Relaxed crystal structures

CdAl3Sb3Te (R3m), relaxed in r2SCAN+rVV10:
{"group": "R3m", "cell": {"a": 4.397, "c": 43.673}, "sites": [["Cd", "3a", 0, 0, 0], ["Al", "3a", 0, 0, 0.7493], ["Al", "3a", 0, 0, 0.4972], ["Al", "3a", 0, 0, 0.2447], ["Sb", "3a", 0, 0, 0.0632], ["Sb", "3a", 0, 0, 0.8108], ["Sb", "3a", 0, 0, 0.5586], ["Te", "3a", 0, 0, 0.3051]]}
